Relaxed structures: WSSe on SnS2

In the stack, the two sheets are strained by up to about 3% to share a cell.

The stack (S10Se4Sn3W4), relaxed in r2SCAN+rVV10:
21
Lattice="6.4043 0 0 -3.2022 5.5463 0 0 0 23.6733" pbc="T T F"
S -1.067 1.849 7.012
S 2.135 3.698 7.012
S -1.068 5.546 7.011
Sn 0 0 8.465
Sn 3.202 1.849 8.465
Sn 0 3.698 8.465
S 4.267 0.002 9.925
S 1.071 1.848 9.923
S 4.269 3.696 9.926
Se 0.307 2.02 13.432
Se 3.512 2.018 13.426
Se -1.289 4.794 13.427
Se 1.913 4.79 13.429
W 0.311 0.17 15.144
W 3.513 0.17 15.143
W -1.292 2.944 15.144
W 1.911 2.943 15.144
S 0.309 2.018 16.687
S 3.512 2.018 16.686
S -1.291 4.792 16.686
S 1.911 4.791 16.687
